Relaxed structures: amorphous SiO2/HfO2 with an oxide layer of 75% Ga and 25% B

Each slab has the added oxide between SiO2 below and HfO2 above. Learned potentials melted, quenched and relaxed it. DFT then relaxed only its middle, for up to 12 steps.

A slab (B2Ga6Hf24O108Si24), relaxed in r2SCAN:
164
Lattice="10.5 0 0 0 10.5 0 0 0 29" pbc="T T F"
O 4.412 6.795 5.419
O 7.144 5.593 5.52
O 6.762 8.245 5.558
O 9.366 8.758 5.567
O 1.712 7.989 5.749
O 7.743 0.365 5.752
Si 6.051 6.814 5.934
O 9.973 4.476 6.001
O 1.966 5.513 5.955
Si 2.872 6.86 6.139
Si 7.913 9.271 6.147
O 7.751 3.126 6.297
Si 8.308 4.665 6.323
O 5.55 1.588 6.428
Si 0.274 8.526 6.386
Si 7.18 1.645 6.628
Si 0.908 4.649 6.86
O 0.64 10.018 6.878
O 3.124 0.401 6.979
O 1.903 3.441 7.383
Si 4.538 0.977 7.546
O 5.881 6.712 7.545
O 10.245 7.582 7.586
O 8.402 5.485 7.721
O 3.268 7.054 7.717
Si 1.796 0.036 7.849
O 7.734 9.245 7.796
O 4.245 4.676 7.921
O 7.498 1.3 8.206
O 0.429 5.288 8.293
Si 4.544 6.226 8.303
Si 3.195 3.532 8.395
Si 9.655 6.299 8.371
O 5.365 10.351 8.396
O 4.045 2.17 8.504
O 1.057 1.199 8.743
Si 6.973 10.341 8.754
O 2.264 9.379 8.894
O 2.634 3.999 9.826
O 9.244 6.735 9.846
O 4.872 6.19 9.931
Si 0.724 1.33 10.308
O 7.22 10.18 10.332
Si 2.565 9.639 10.444
O 0.429 2.867 10.664
O 5.167 3.646 10.873
O 7.245 5.346 10.887
O 4.104 9.76 10.897
O 10.01 0.498 10.987
O 2.047 0.625 10.951
Si 5.621 5.193 11.029
Si 1.603 3.925 11.05
Si 8.303 6.547 11.147
O 1.815 8.442 11.218
O 0.996 5.356 11.428
O 7.414 7.864 11.373
Si 7.233 9.395 11.776
Ga 4.123 2.821 12.111
O 2.376 3.264 12.308
O 9.299 6.38 12.414
Si 4.354 10.057 12.488
Si 9.916 0.142 12.569
O 5.343 5.577 12.632
O 5.913 9.742 12.614
O 8.468 9.933 12.727
Si 0.291 5.859 12.811
Si 1.739 8.559 12.842
O 4.289 1.142 12.955
O 0.64 9.743 13.101
O 3.229 9.139 13.264
O 1.222 7.111 13.372
O 9.832 1.472 13.564
O 4.925 3.477 13.658
B 5.516 4.716 13.705
O 0.125 4.628 13.83
O 6.96 8.104 14.192
Ga 0.566 2.964 14.36
Ga 4.952 1.913 14.84
O 6.243 5.058 14.824
Ga 8.512 1.4 15.036
O 6.881 2.225 14.995
O 2.081 2.987 15.29
Ga 6.2 6.909 15.311
Ga 8.306 8.618 15.257
O 10.112 8.573 15.262
O 4.118 0.611 15.787
O 9.909 2.398 15.826
O 2.311 8.703 15.898
O 4.544 6.903 16.042
O 8.185 10.382 16.042
O 4.651 3.241 16.252
O 7.814 7.141 16.353
Si 0.744 8.68 16.353
Hf 6.63 3.709 16.599
O 8.558 4.07 16.689
B 9.689 3.384 16.811
Hf 2.823 3.435 17.043
Hf 2.96 0.005 17.216
Hf 3.072 7.123 17.245
O 0.767 9.979 17.378
O 0.764 7.484 17.489
O 2.235 5.28 17.625
O 6.715 1.908 17.759
O 0.131 3.574 17.776
O 6.45 5.36 17.796
O 2.144 1.751 17.885
O 6.439 8.877 17.948
Hf 7.803 0.068 18.13
Hf 7.835 7.085 18.319
O 3.18 8.836 18.356
O 9.31 1.173 18.738
O 8.996 8.834 18.711
O 4.354 0.352 18.755
O 4.238 3.548 18.84
O 9.297 5.953 18.936
O 4.248 6.839 18.933
Hf 0.618 5.364 19.112
Hf 0.557 1.852 19.242
Hf 0.457 8.823 19.218
Hf 5.063 8.844 19.329
Hf 5.473 1.948 19.381
Hf 5.316 5.199 19.432
O 1.319 0.058 19.857
O 6.659 0.159 19.856
O 1.346 3.629 19.898
O 6.584 3.61 19.939
O 1.374 7.108 19.866
O 6.561 7.078 19.897
O 0.19 1.851 21.478
O 5.436 1.852 21.503
O 0.189 5.35 21.478
O 5.435 5.351 21.501
O 0.188 8.85 21.478
O 5.435 8.851 21.502
O 2.718 1.844 21.688
O 7.963 1.853 21.686
O 2.717 5.346 21.685
O 7.962 5.351 21.687
O 2.718 8.847 21.688
O 7.96 8.852 21.689
Hf 1.603 0.096 21.966
Hf 6.848 0.102 21.983
Hf 1.603 3.595 21.963
Hf 6.848 3.601 21.984
Hf 1.603 7.097 21.964
Hf 6.848 7.1 21.984
Hf 4.183 1.845 23.085
Hf 9.44 1.85 23.066
Hf 4.182 5.346 23.083
Hf 9.44 5.349 23.066
Hf 4.183 8.845 23.085
Hf 9.439 8.85 23.066
O 0.231 0.1 23.434
O 0.234 3.597 23.434
O 0.232 7.101 23.433
O 3.035 0.095 23.506
O 5.478 0.099 23.458
O 8.292 0.103 23.501
O 3.035 3.596 23.501
O 5.479 3.599 23.46
O 8.294 3.602 23.502
O 3.035 7.095 23.502
O 5.479 7.097 23.459
O 8.293 7.1 23.5

A slab (B2Ga6Hf24O108Si24), relaxed in r2SCAN:
164
Lattice="10.5 0 0 0 10.5 0 0 0 29" pbc="T T F"
O 4.008 6.889 5.459
O 0.987 2.714 5.597
O 1.86 5.415 5.586
O 1.375 8.033 5.643
O 0.278 0.039 5.79
O 5.607 4.732 5.83
O 6.736 7.254 5.844
O 9.162 8.438 5.997
Si 2.464 6.873 6.056
O 5.872 1.86 6.181
Si 0.933 4.253 6.219
Si 5.41 6.345 6.154
O 9.908 4.815 6.324
Si 0.179 8.973 6.296
Si 1.073 1.298 6.449
O 6.916 9.828 6.443
Si 6.163 3.413 6.647
Si 7.649 8.38 6.635
O 2.594 0.757 6.67
O 7.766 3.491 6.665
Si 6.219 0.589 7.177
Si 8.824 4.387 7.465
O 1.383 4.031 7.748
O 2.664 7.051 7.676
O 5.21 6.527 7.752
O 4.829 0.07 7.873
O 0.377 8.959 7.895
O 0.527 1.597 7.979
Si 3.307 0.58 8.125
O 5.564 3.476 8.148
O 8.032 5.595 8.145
O 7.77 8.082 8.245
O 7.292 1.156 8.29
Si 3.836 6.4 8.603
O 3.392 2.081 8.748
Si 0.557 3.048 8.727
O 9.531 3.603 8.705
O 3.46 4.846 8.726
Si 4.21 3.451 9.011
O 2.446 10.055 9.087
Si 7.938 6.799 9.186
Si 1.084 9.251 9.314
Si 7.352 0.688 9.888
O 9.378 6.759 9.87
O 4.144 7.144 10
O 1.278 7.823 10.08
O 5.84 0.222 10.199
O 0.979 3.178 10.248
O 6.772 6.759 10.288
O 0.203 10.164 10.328
O 4.628 3.471 10.581
O 8.191 9.909 10.68
O 7.875 1.883 10.864
Si 0.071 7.079 10.873
Si 5.373 7.021 11.073
O 0.588 5.672 11.47
Si 9.646 9.752 11.489
Si 0.865 4.07 11.589
Ga 5.915 9.992 11.822
O 9.948 8.183 11.913
Si 5.155 4.117 11.97
O 5.074 5.727 11.98
O 5.462 8.311 12.051
O 6.679 3.648 12.187
O 2.305 3.842 12.207
Si 7.251 2.149 12.362
O 10.268 3.433 12.577
O 9.769 0.114 12.833
O 6.325 0.893 12.848
O 4.45 3.544 13.298
O 8.249 2.304 13.641
Si 2.901 3.203 13.568
O 2.601 1.638 13.878
Si 9.504 3.26 13.979
O 9.104 4.721 14.513
Ga 10.1 0.487 14.561
O 2.177 4.005 14.765
O 8.384 6.962 14.76
B 9.34 6.005 14.911
O 2.68 7.133 14.867
O 10.276 2.308 15.094
Ga 1.868 5.622 15.348
O 0.057 6.304 15.528
O 0.707 9.855 15.538
O 8.556 10.24 15.526
Ga 3.2 1.276 15.569
Ga 2.236 8.687 15.602
O 6.299 10.079 15.708
O 4.589 2.43 15.757
Ga 8.059 8.38 15.801
B 7.345 0.404 15.944
O 3.516 9.963 15.98
O 7.304 1.493 16.765
O 1.983 1.57 17.024
O 6.738 7.86 17.063
O 1.528 4.826 17.159
O 6.719 4.664 17.276
O 1.442 8.053 17.287
O 9.327 8.155 17.293
Hf 5.424 2.961 17.391
O 4.194 4.713 17.381
O 4.169 7.874 17.414
Hf 5.194 9.646 17.354
Hf 0.323 2.902 17.517
O 9.534 4.58 17.468
O 9.824 1.115 17.551
Hf 0.182 9.805 17.62
Hf 0.153 6.343 17.71
O 4.681 1.034 17.846
Hf 5.48 6.26 17.756
O 6.926 9.912 18.639
Hf 8.12 1.168 18.786
Hf 8.034 4.525 18.85
Hf 2.952 1.186 18.858
Hf 2.809 4.637 18.873
Hf 2.797 8.091 18.924
Hf 7.965 8.134 18.91
O 1.671 9.98 18.909
O 6.919 2.767 18.992
O 1.598 2.94 19.058
O 1.595 6.363 19.167
O 6.862 6.376 19.201
O 9.428 2.86 19.288
O 4.136 2.968 19.276
O 9.374 6.438 19.294
O 4.128 9.687 19.326
O 9.398 9.762 19.312
O 4.152 6.337 19.378
O 2.995 1.101 20.995
O 8.245 1.105 20.984
O 2.995 4.601 20.995
O 8.249 4.607 20.981
O 2.991 8.108 20.996
O 8.245 8.115 20.981
O 0.277 1.106 21.187
O 5.523 1.103 21.189
O 0.277 4.603 21.183
O 5.523 4.606 21.181
O 0.274 8.107 21.188
O 5.521 8.106 21.182
Hf 4.41 2.854 21.475
Hf 9.662 2.854 21.466
Hf 4.408 6.355 21.476
Hf 9.664 6.355 21.464
Hf 4.406 9.854 21.478
Hf 9.66 9.857 21.469
Hf 1.746 1.102 22.581
Hf 7 1.104 22.572
Hf 1.746 4.6 22.579
Hf 6.999 4.606 22.566
Hf 1.744 8.104 22.582
Hf 6.998 8.106 22.567
O 8.293 2.856 22.937
O 8.296 6.358 22.934
O 8.294 9.857 22.944
O 0.598 2.855 23.002
O 3.043 2.85 22.951
O 5.854 2.858 22.997
O 0.601 6.352 22.997
O 3.043 6.353 22.951
O 5.855 6.357 22.995
O 0.599 9.856 23.002
O 3.042 9.854 22.957
O 5.853 9.853 23

A slab (B2Ga6Hf24O108Si24), relaxed in r2SCAN:
164
Lattice="10.5 0 0 0 10.5 0 0 0 28" pbc="T T F"
O 7.545 0.778 5.003
O 10.329 0.141 5.119
O 1.851 8.677 5.231
O 4.796 1.503 5.347
O 2.401 5.958 5.449
O 2.276 0.732 5.497
O 6.737 3.185 5.515
Si 8.825 0.057 5.732
O 4.416 7.71 5.732
O 8.548 8.969 5.726
Si 6.364 1.635 5.76
Si 1.202 10.078 5.824
O 6.147 5.694 5.927
Si 2.773 7.508 5.884
O 2.776 3.269 6.007
Si 3.366 1.736 6.114
Si 2.027 4.667 6.417
O 0.393 4.509 6.463
Si 6.69 4.343 6.628
O 9.346 6.672 6.668
Si 5.548 6.995 6.689
Si 8.456 7.984 6.992
O 8.212 4.478 7.17
O 6.854 7.806 7.2
O 8.913 0.657 7.264
O 6.475 1.238 7.342
Si 9.656 5.201 7.279
O 0.888 9.844 7.415
O 2.497 7.604 7.484
O 3.584 1.217 7.629
O 5.593 3.934 7.77
O 2.55 5.073 7.905
O 4.798 6.534 8.049
Si 7.773 1.135 8.326
O 9.142 8.653 8.297
Si 3.217 6.475 8.395
Si 0.05 9.358 8.717
O 10.115 5.268 8.826
Si 3.75 1.7 9.159
O 8.296 2.405 9.171
O 2.708 2.927 9.372
Si 5.528 3.844 9.387
O 7.291 0.041 9.456
O 5.238 2.256 9.566
O 0.908 8.282 9.6
O 10.287 0.073 9.791
Si 2.756 4.492 9.948
O 6.934 4.49 9.862
O 2.788 6.228 9.89
O 3.542 0.419 10.11
O 4.375 4.538 10.267
Si 7.982 3.378 10.427
Si 10.406 5.076 10.409
O 1.346 4.429 10.743
O 9.321 4.045 10.998
O 10.209 6.495 11.128
Si 0.678 7.79 11.139
Si 7.118 10.174 11.05
O 7.012 8.58 11.344
Si 10.082 0.011 11.428
Si 4.116 0.266 11.631
O 8.504 0.275 11.738
O 5.742 0.357 11.659
O 7.194 2.836 11.713
O 10.445 9.005 11.914
O 1.977 7.367 11.982
O 0.599 1.002 12.22
O 3.674 9.332 12.161
O 3.292 1.355 12.523
O 4.639 6.97 12.58
Ga 6.363 7.472 12.612
Si 3.321 7.876 12.74
Si 1.815 1.458 13.234
Hf 7.01 3.889 13.339
O 7.372 5.936 13.255
O 1.606 2.992 13.67
O 5.196 3.847 13.955
O 9.908 7.268 14.267
O 2.792 7.996 14.265
O 6.932 8.266 14.305
O 9.223 3.812 14.441
O 7.462 2.297 14.461
O 1.836 0.572 14.607
B 8.764 2.504 14.729
Ga 8.237 6.856 14.664
Ga 0.541 3.854 14.798
O 1.545 5.433 15.132
Hf 1.112 7.447 15.1
O 9.596 1.572 15.258
B 6.179 8.157 15.477
Ga 4.969 3.096 15.55
O 5.398 7.082 15.688
O 4.33 1.429 15.9
O 7.885 6.349 16.446
O 1.258 8.943 16.42
Hf 2.276 0.279 16.477
O 6.457 9.103 16.459
O 6.473 3.891 16.568
O 0.668 3.588 16.713
O 9.103 8.982 16.746
O 3.867 4.117 16.77
Hf 9.1 0.5 16.869
O 3.853 9.606 16.91
O 7.255 1.248 16.976
Hf 2.078 5.158 17.098
Hf 5.461 5.671 17.137
Hf 5.483 0.374 17.157
O 0.507 6.604 17.272
O 0.524 0.596 17.547
Ga 9.234 5.882 17.64
O 3.446 6.569 17.57
O 2.57 1.801 18.059
Hf 0.151 8.629 18.211
O 9.141 2.05 18.303
Hf 7.246 2.978 18.287
Hf 7.497 8.4 18.278
Hf 0.615 2.531 18.431
O 5.854 7.147 18.423
Hf 3.951 8.316 18.431
O 5.426 1.893 18.522
Ga 3.941 3.012 18.577
O 8.792 4.488 18.693
O 9.074 7.286 18.804
O 5.616 9.645 18.848
O 1.985 4.234 18.871
O 5.514 4.428 18.87
O 2.088 9.201 18.86
O 8.969 9.858 18.901
O 0.301 3.21 20.486
O 3.803 3.21 20.483
O 7.305 3.212 20.482
O 0.295 8.462 20.479
O 3.804 8.46 20.479
O 7.314 8.462 20.479
O 0.302 0.489 20.673
O 3.803 0.485 20.674
O 7.305 0.488 20.67
O 0.3 5.736 20.675
O 3.801 5.735 20.676
O 7.302 5.738 20.671
Hf 2.049 4.621 20.969
Hf 5.553 4.622 20.965
Hf 9.05 4.619 20.966
Hf 2.05 9.874 20.962
Hf 5.555 9.873 20.96
Hf 9.053 9.87 20.964
Hf 0.302 1.955 22.068
Hf 3.803 1.957 22.065
Hf 7.305 1.955 22.064
Hf 0.299 7.209 22.063
Hf 3.802 7.208 22.062
Hf 7.304 7.208 22.061
O 5.554 3.25 22.436
O 9.048 3.248 22.44
O 2.052 3.25 22.441
O 2.048 8.501 22.43
O 5.555 8.5 22.43
O 9.053 8.499 22.441
O 2.052 0.809 22.489
O 5.554 0.808 22.488
O 9.052 0.804 22.491
O 2.051 6.061 22.491
O 5.553 6.06 22.489
O 9.049 6.056 22.491

A slab (B2Ga6Hf24O108Si24), relaxed in r2SCAN:
164
Lattice="10.5 0 0 0 10.5 0 0 0 29" pbc="T T F"
O 3.939 5.173 5.476
O 6.318 6.711 5.454
O 8.316 8.392 5.632
O 1.421 1.264 5.707
O 9.181 1.003 5.774
O 1.202 4.577 5.772
O 3.978 0.631 5.908
O 5.67 9.144 5.94
O 0.269 9.429 5.908
O 8.992 4.563 5.97
O 10.44 6.802 5.98
O 6.534 1.057 6.132
Si 5.37 5.598 6.145
Si 6.825 8.054 6.215
Si 0.126 0.5 6.291
O 6.305 4.277 6.302
Si 9.786 8.22 6.338
Si 2.709 4.539 6.364
Si 10.389 5.257 6.453
Si 5.329 0.082 6.583
Si 2.78 1.459 6.577
O 3.137 3.019 6.661
Si 7.97 1.132 6.855
Si 7.769 4.099 6.96
O 8.038 2.604 7.49
O 4.993 6.322 7.546
O 2.613 5.385 7.748
O 7.034 8.044 7.844
O 0.086 0.824 7.903
O 9.595 8.329 7.954
O 8.042 10.459 7.967
O 2.591 0.856 8.078
O 10.423 5.112 8.087
O 5.168 0.045 8.206
O 7.86 4.992 8.31
Si 8.206 8.943 8.532
Si 3.793 6.082 8.589
Si 1.27 0.757 9.004
Si 9.235 4.966 9.179
O 3.296 7.413 9.336
O 4.399 5.046 9.676
Si 5.148 0.262 9.874
O 1.014 2.043 9.935
O 1.425 9.981 9.956
O 9.31 3.646 10.093
O 7.996 8.865 10.095
O 9.131 6.196 10.23
O 4.273 1.597 10.346
O 4.625 9.351 10.478
O 6.477 0.547 10.804
Si 3.75 8.025 10.774
O 6.692 5.645 11.044
Si 5.115 5.36 11.087
O 10.32 8.639 11.224
Si 1.225 2.142 11.511
Si 8.166 6.058 11.539
Si 8.765 8.796 11.508
Si 1.199 9.436 11.535
O 4.477 6.792 11.59
Si 4.097 2.542 11.68
Si 9.111 3.413 11.686
O 2.516 8.495 11.684
O 2.55 2.981 11.788
O 7.997 2.302 11.892
O 4.931 3.929 11.862
O 1.299 0.587 12.139
Si 7.348 0.851 12.154
O 0.021 2.874 12.261
O 8.195 7.486 12.297
O 8.485 10.184 12.269
O 8.728 4.812 12.419
O 4.388 1.6 12.98
O 0.843 9.143 13.371
O 6.776 0.957 13.652
Ga 1.143 0.295 14.091
B 3.801 1.256 14.151
O 2.477 1.657 14.374
O 10.384 1.516 14.635
O 1.141 4.394 14.613
Ga 1.101 8.259 14.971
O 4.392 0.456 15.085
Ga 1.139 2.756 15.212
Ga 6.248 0.447 15.293
O 2.353 6.955 15.326
Ga 8.772 1.539 15.445
B 6.337 6.816 15.435
O 7.593 6.863 15.422
O 5.088 6.798 15.466
O 8.02 3.144 15.719
O 10.281 7.155 15.662
O 1.711 9.904 15.702
O 8.063 10.36 15.684
Ga 0.841 5.649 15.826
Hf 3.539 6.924 16.93
O 1.328 2.458 17.008
O 6.334 0.85 17.104
O 4.522 8.842 17.122
O 9.85 5.164 17.194
Hf 8.754 7.077 17.187
Hf 3.014 10.256 17.248
O 4.388 4.966 17.336
O 9.233 1.637 17.444
O 1.94 5.362 17.383
O 3.835 1.713 17.517
O 9.74 8.871 17.481
Hf 8.336 3.728 17.566
O 2.235 8.344 17.707
O 7.242 8.381 17.835
Hf 8.193 10.27 17.844
Hf 2.938 3.51 17.853
O 7.329 5.55 17.889
O 1.523 0.119 18.626
O 6.707 3.197 18.657
Hf 5.468 1.555 18.812
Hf 0.284 1.756 18.837
Hf 5.652 5.024 18.873
Hf 5.568 8.816 18.887
Hf 0.528 5.327 19.011
Hf 0.625 8.67 18.964
O 4.734 6.921 19.118
O 9.503 6.902 19.203
O 1.584 3.466 19.3
O 9.507 3.486 19.303
O 4.2 10.339 19.277
O 6.794 10.478 19.334
O 9.573 0.02 19.412
O 4.305 3.425 19.404
O 1.507 6.905 19.539
O 0.16 1.672 21.011
O 5.411 1.672 21.013
O 0.161 5.181 21.009
O 5.411 5.178 21.012
O 0.163 8.679 21.01
O 5.412 8.678 21.012
O 2.884 1.682 21.206
O 8.133 1.683 21.206
O 2.884 5.181 21.207
O 8.132 5.182 21.205
O 2.884 8.681 21.206
O 8.135 8.68 21.206
Hf 3.998 3.432 21.499
Hf 9.247 3.433 21.495
Hf 3.999 6.932 21.496
Hf 9.249 6.931 21.494
Hf 3.999 10.431 21.495
Hf 9.249 10.431 21.494
Hf 1.413 1.678 22.595
Hf 6.664 1.679 22.597
Hf 1.412 5.18 22.595
Hf 6.664 5.18 22.597
Hf 1.413 8.68 22.595
Hf 6.665 8.68 22.596
O 0.121 3.433 22.965
O 2.561 3.43 23.023
O 5.37 3.43 22.97
O 7.812 3.432 23.022
O 0.12 6.933 22.967
O 2.561 6.93 23.02
O 5.37 6.934 22.968
O 7.812 6.929 23.021
O 0.12 10.431 22.967
O 2.561 10.431 23.019
O 5.371 10.432 22.968
O 7.812 10.43 23.019

A slab (B2Ga6Hf24O108Si24), relaxed in r2SCAN:
164
Lattice="10.5 0 0 0 10.5 0 0 0 29" pbc="T T F"
O 1.486 5.811 5.337
O 1.448 0.438 5.631
O 2.027 2.975 5.593
O 0.643 8.482 5.694
O 9.312 0.175 6.012
O 3.98 1.221 6.008
O 10.128 4.132 6.09
Si 1.259 4.335 6.051
O 6.756 0.891 6.174
Si 1.515 7.2 6.246
Si 2.407 1.551 6.327
O 5.111 9.277 6.255
Si 0.287 9.986 6.253
O 3.102 7.544 6.46
Si 5.26 0.381 6.579
Si 8.188 0.898 6.986
Si 4.492 8.036 7.138
O 8.543 2.497 7.313
Si 9.067 4.085 7.346
O 7.865 5.227 7.267
O 5.612 6.841 7.334
O 1.867 4.511 7.554
O 0.76 6.857 7.653
O 0.387 9.993 7.876
O 2.063 1.444 7.957
Si 6.961 6.324 8.132
O 5.217 0.581 8.18
O 8.077 10.421 8.331
Si 0.943 5.465 8.474
O 10.018 4.666 8.597
O 7.754 7.709 8.565
O 4.125 8.691 8.595
Si 0.948 0.635 8.878
Si 7.715 9.163 9.278
Si 4.861 9.972 9.288
O 6.557 5.348 9.373
O 10.374 1.734 9.488
O 5.528 2.88 9.801
O 1.63 5.683 9.87
O 6.245 9.398 9.922
O 8.176 3.217 10.044
Si 6.703 3.941 10.175
O 1.508 10.36 10.223
O 4.101 0.483 10.316
O 8.845 9.174 10.422
Si 9.468 2.432 10.656
Si 4.724 1.905 10.874
O 1.815 7.913 11.198
Si 1.798 6.322 11.332
O 3.561 2.872 11.517
O 8.849 1.174 11.564
Si 1.543 9.467 11.62
O 10.288 3.339 11.716
O 6.554 4.377 11.704
Si 9.065 9.977 11.799
O 5.774 1.426 11.948
O 3.162 5.599 11.877
O 0.543 5.826 12.231
O 0.053 9.656 12.278
Si 3.326 4.114 12.536
O 2.555 9.774 12.834
O 7.883 9.834 12.846
Ga 7.213 1.076 12.889
Si 0.327 4.356 12.894
O 1.873 3.861 13.299
Si 6.343 4.294 13.277
O 4.679 4.231 13.506
O 6.941 2.894 13.876
O 7.216 5.531 13.889
O 9.716 4.495 14.078
O 4.712 8.32 14.441
Ga 2.87 9.059 14.492
O 6.668 0.748 14.62
O 9.534 7.004 14.728
O 2.179 7.081 14.659
Si 8.661 5.617 14.775
Ga 5.709 9.804 14.977
B 6.522 2.125 15.17
O 3.966 0.001 15.293
B 2.842 6.114 15.342
O 4.233 5.913 15.393
O 5.066 2.344 15.48
Ga 0.498 7.548 15.622
Ga 5.35 7.359 15.921
O 1.515 9.13 15.865
O 2.199 5.185 16.101
O 7.391 2.357 16.182
O 8.04 5.45 16.238
Hf 4.131 3.988 16.311
O 6.486 8.822 16.308
O 2.898 2.287 16.439
Si 4.064 1.114 16.463
O 5.351 0.934 17.503
O 0.477 7.248 17.494
O 5.69 3.96 17.625
O 5.505 6.719 17.598
O 3.131 0.254 17.766
O 0.584 0.454 17.92
O 2.997 7.414 17.933
O 8.086 0.245 18.028
O 0.685 3.833 17.973
Hf 1.765 9.144 18.032
Hf 7.124 2.096 18.105
O 3.229 4.046 18.118
Hf 7.219 5.576 18.102
O 8.123 7.464 18.065
Ga 7.209 9.092 18.104
O 8.252 3.8 18.214
Hf 1.785 5.63 18.239
Hf 1.711 2.103 18.303
O 5.632 9.116 19.137
Hf 9.641 0.338 19.445
Hf 4.478 0.353 19.416
Hf 4.47 7.326 19.37
Hf 9.619 7.392 19.442
Hf 9.76 3.851 19.495
O 0.387 9.008 19.48
Hf 4.654 3.926 19.552
O 0.367 5.714 19.638
O 5.668 2.14 19.655
O 5.717 5.613 19.732
O 3.096 2.018 19.823
O 0.353 2.101 19.799
O 3.144 9.18 19.834
O 8.384 2.021 19.895
O 3.11 5.7 19.903
O 8.387 5.652 19.884
O 8.4 9.121 19.959
O 4.269 0.363 21.565
O 9.516 0.373 21.553
O 4.273 3.866 21.563
O 9.518 3.87 21.557
O 4.273 7.358 21.568
O 9.52 7.367 21.558
O 1.742 0.359 21.749
O 6.988 0.373 21.757
O 1.742 3.858 21.751
O 6.99 3.875 21.762
O 1.746 7.357 21.756
O 6.991 7.37 21.76
Hf 2.858 2.11 22.043
Hf 8.104 2.123 22.042
Hf 2.86 5.606 22.046
Hf 8.106 5.622 22.046
Hf 2.859 9.11 22.048
Hf 8.103 9.122 22.04
Hf 0.269 0.361 23.137
Hf 0.27 3.859 23.141
Hf 0.271 7.359 23.142
Hf 5.52 0.368 23.151
Hf 5.519 3.869 23.153
Hf 5.522 7.366 23.155
O 4.226 2.118 23.52
O 9.476 2.118 23.513
O 4.223 5.61 23.528
O 9.474 5.617 23.519
O 4.223 9.116 23.526
O 9.473 9.122 23.511
O 1.418 2.107 23.564
O 6.669 2.12 23.573
O 1.415 5.606 23.565
O 6.668 5.622 23.579
O 1.414 9.108 23.565
O 6.665 9.12 23.57

A slab (B2Ga6Hf24O108Si24), relaxed in r2SCAN:
164
Lattice="10.5 0 0 0 10.5 0 0 0 29" pbc="T T F"
O 1.109 0.936 5.429
O 3.78 10.468 5.35
O 9.047 0.356 5.64
O 6.567 9.819 5.609
O 8.426 7.992 5.767
Si 2.573 0.771 6.11
Si 8.095 9.594 6.141
Si 10.237 1.318 6.264
O 10.096 2.97 6.274
O 6.473 6.124 6.266
Si 5.128 10.182 6.274
O 3.135 2.263 6.448
O 8.878 5.301 6.513
Si 7.968 6.648 6.623
O 5.051 3.951 6.794
O 5.435 1.147 6.956
Si 4.541 2.48 7.245
Si 9.962 4.317 7.237
O 4.681 8.892 7.16
Si 5.628 5.337 7.417
O 0.673 5.413 7.516
O 2.347 10.496 7.546
O 10.433 0.871 7.819
O 8.275 9.634 7.754
O 2.32 7.533 7.935
O 4.578 6.407 8.024
O 7.896 7.128 8.192
Si 3.906 7.888 8.173
Si 0.96 6.769 8.41
O 10.276 7.886 8.398
Si 1.273 0.52 8.65
O 6.603 4.826 8.615
O 9.624 3.639 8.683
Si 8.754 8.41 8.706
O 4.354 2.448 8.851
O 1.788 1.93 9.301
O 2.716 4.352 9.632
O 3.812 8.64 9.587
Si 3.063 2.771 9.773
O 1.058 10.032 9.9
O 1.216 6.398 9.97
Si 6.74 4.488 10.214
Si 9.438 3.586 10.288
O 8.693 8.697 10.267
O 6.13 8.594 10.534
O 4.828 0.373 10.579
O 8.298 4.673 10.615
Si 2.378 5.535 10.631
O 9.006 2.069 10.662
O 6.328 3.03 10.727
Si 4.687 9.31 10.76
O 3.735 6.402 11.024
O 5.96 5.588 11.107
O 0.206 3.936 11.238
O 3.491 2.659 11.326
Si 7.485 8.966 11.293
Ga 5.227 1.856 11.48
Si 1.022 10.017 11.548
O 7.482 0.074 11.63
Si 8.8 1.011 11.842
B 4.913 6.05 11.765
O 10.045 0.021 11.979
O 1.208 8.505 12.104
O 2.139 0.428 12.207
O 1.952 5.432 12.229
O 4.11 8.863 12.208
O 7.571 8.036 12.599
Si 0.776 4.328 12.726
Hf 2.771 7.559 12.753
Ga 2.796 1.856 13.054
O 4.815 6.294 13.092
O 8.595 1.698 13.312
O 4.746 1.764 13.292
O 1.529 3.103 13.406
O 10.33 5.097 13.732
Hf 7.605 8.228 14.505
O 8.664 9.803 14.541
Si 9.124 0.831 14.586
O 2.956 7.439 14.68
O 0.164 0.992 14.864
Ga 4.539 6.615 14.921
Ga 4.771 1.309 15.06
O 2.947 1.572 15.129
O 8.772 6.938 15.188
O 5.577 10.208 15.314
O 8.349 3.971 15.528
O 4.174 4.928 15.594
O 5.761 7.897 15.56
Hf 9.826 5.327 15.67
Ga 1.254 2.042 15.835
O 8.225 1.314 15.923
O 5.984 2.776 15.983
O 0.991 3.864 16.044
B 5.365 9.173 16.189
Si 7.672 2.82 16.351
O 0.96 6.453 16.532
Si 5.067 4.031 16.692
Hf 2.334 5.071 16.941
O 3.797 3.311 17.421
O 6.075 5.031 17.387
O 0.33 1.731 17.494
O 5.034 9.273 17.466
O 9.788 9.323 17.467
O 9.287 5.861 17.695
Hf 9.113 0.559 17.922
O 8.276 2.731 17.855
Hf 10.442 7.574 18.047
O 3.71 6.077 18.069
O 5.965 2.512 18.744
O 7.37 0.085 18.83
O 1.629 4.597 18.815
O 6.752 7.622 19.082
O 1.594 7.652 19.074
Hf 5.654 6.023 19.172
O 2.273 1.79 19.337
Hf 0.617 2.7 19.269
Hf 5.854 9.441 19.324
Hf 4.101 2.463 19.377
Ga 8.79 5.71 19.479
O 7.218 4.735 19.743
O 9.572 1.296 19.77
Hf 7.57 2.763 19.755
Hf 2.621 6.231 19.784
O 9.547 7.352 19.864
O 4.677 0.583 19.993
O 9.627 4.066 19.986
O 4.299 4.415 20.035
O 4.332 7.506 20.032
O 0.683 2.48 21.596
O 5.936 2.481 21.602
O 0.686 5.976 21.594
O 5.936 5.982 21.602
O 0.685 9.477 21.596
O 5.939 9.477 21.6
O 3.411 2.483 21.798
O 8.656 2.481 21.79
O 3.409 5.984 21.796
O 8.659 5.984 21.789
O 3.408 9.485 21.798
O 8.66 9.481 21.79
Hf 4.524 0.733 22.089
Hf 9.774 0.733 22.078
Hf 4.525 4.235 22.087
Hf 9.773 4.232 22.076
Hf 4.523 7.735 22.088
Hf 9.775 7.732 22.077
Hf 1.937 2.482 23.182
Hf 7.19 2.48 23.184
Hf 1.937 5.98 23.182
Hf 7.192 5.982 23.183
Hf 1.935 9.481 23.183
Hf 7.193 9.479 23.184
O 0.644 0.732 23.551
O 3.084 0.733 23.613
O 5.898 0.731 23.558
O 8.34 0.731 23.605
O 0.644 4.232 23.55
O 3.085 4.232 23.61
O 5.897 4.234 23.559
O 8.338 4.232 23.602
O 0.643 7.732 23.551
O 3.083 7.732 23.611
O 5.897 7.737 23.558
O 8.34 7.73 23.607
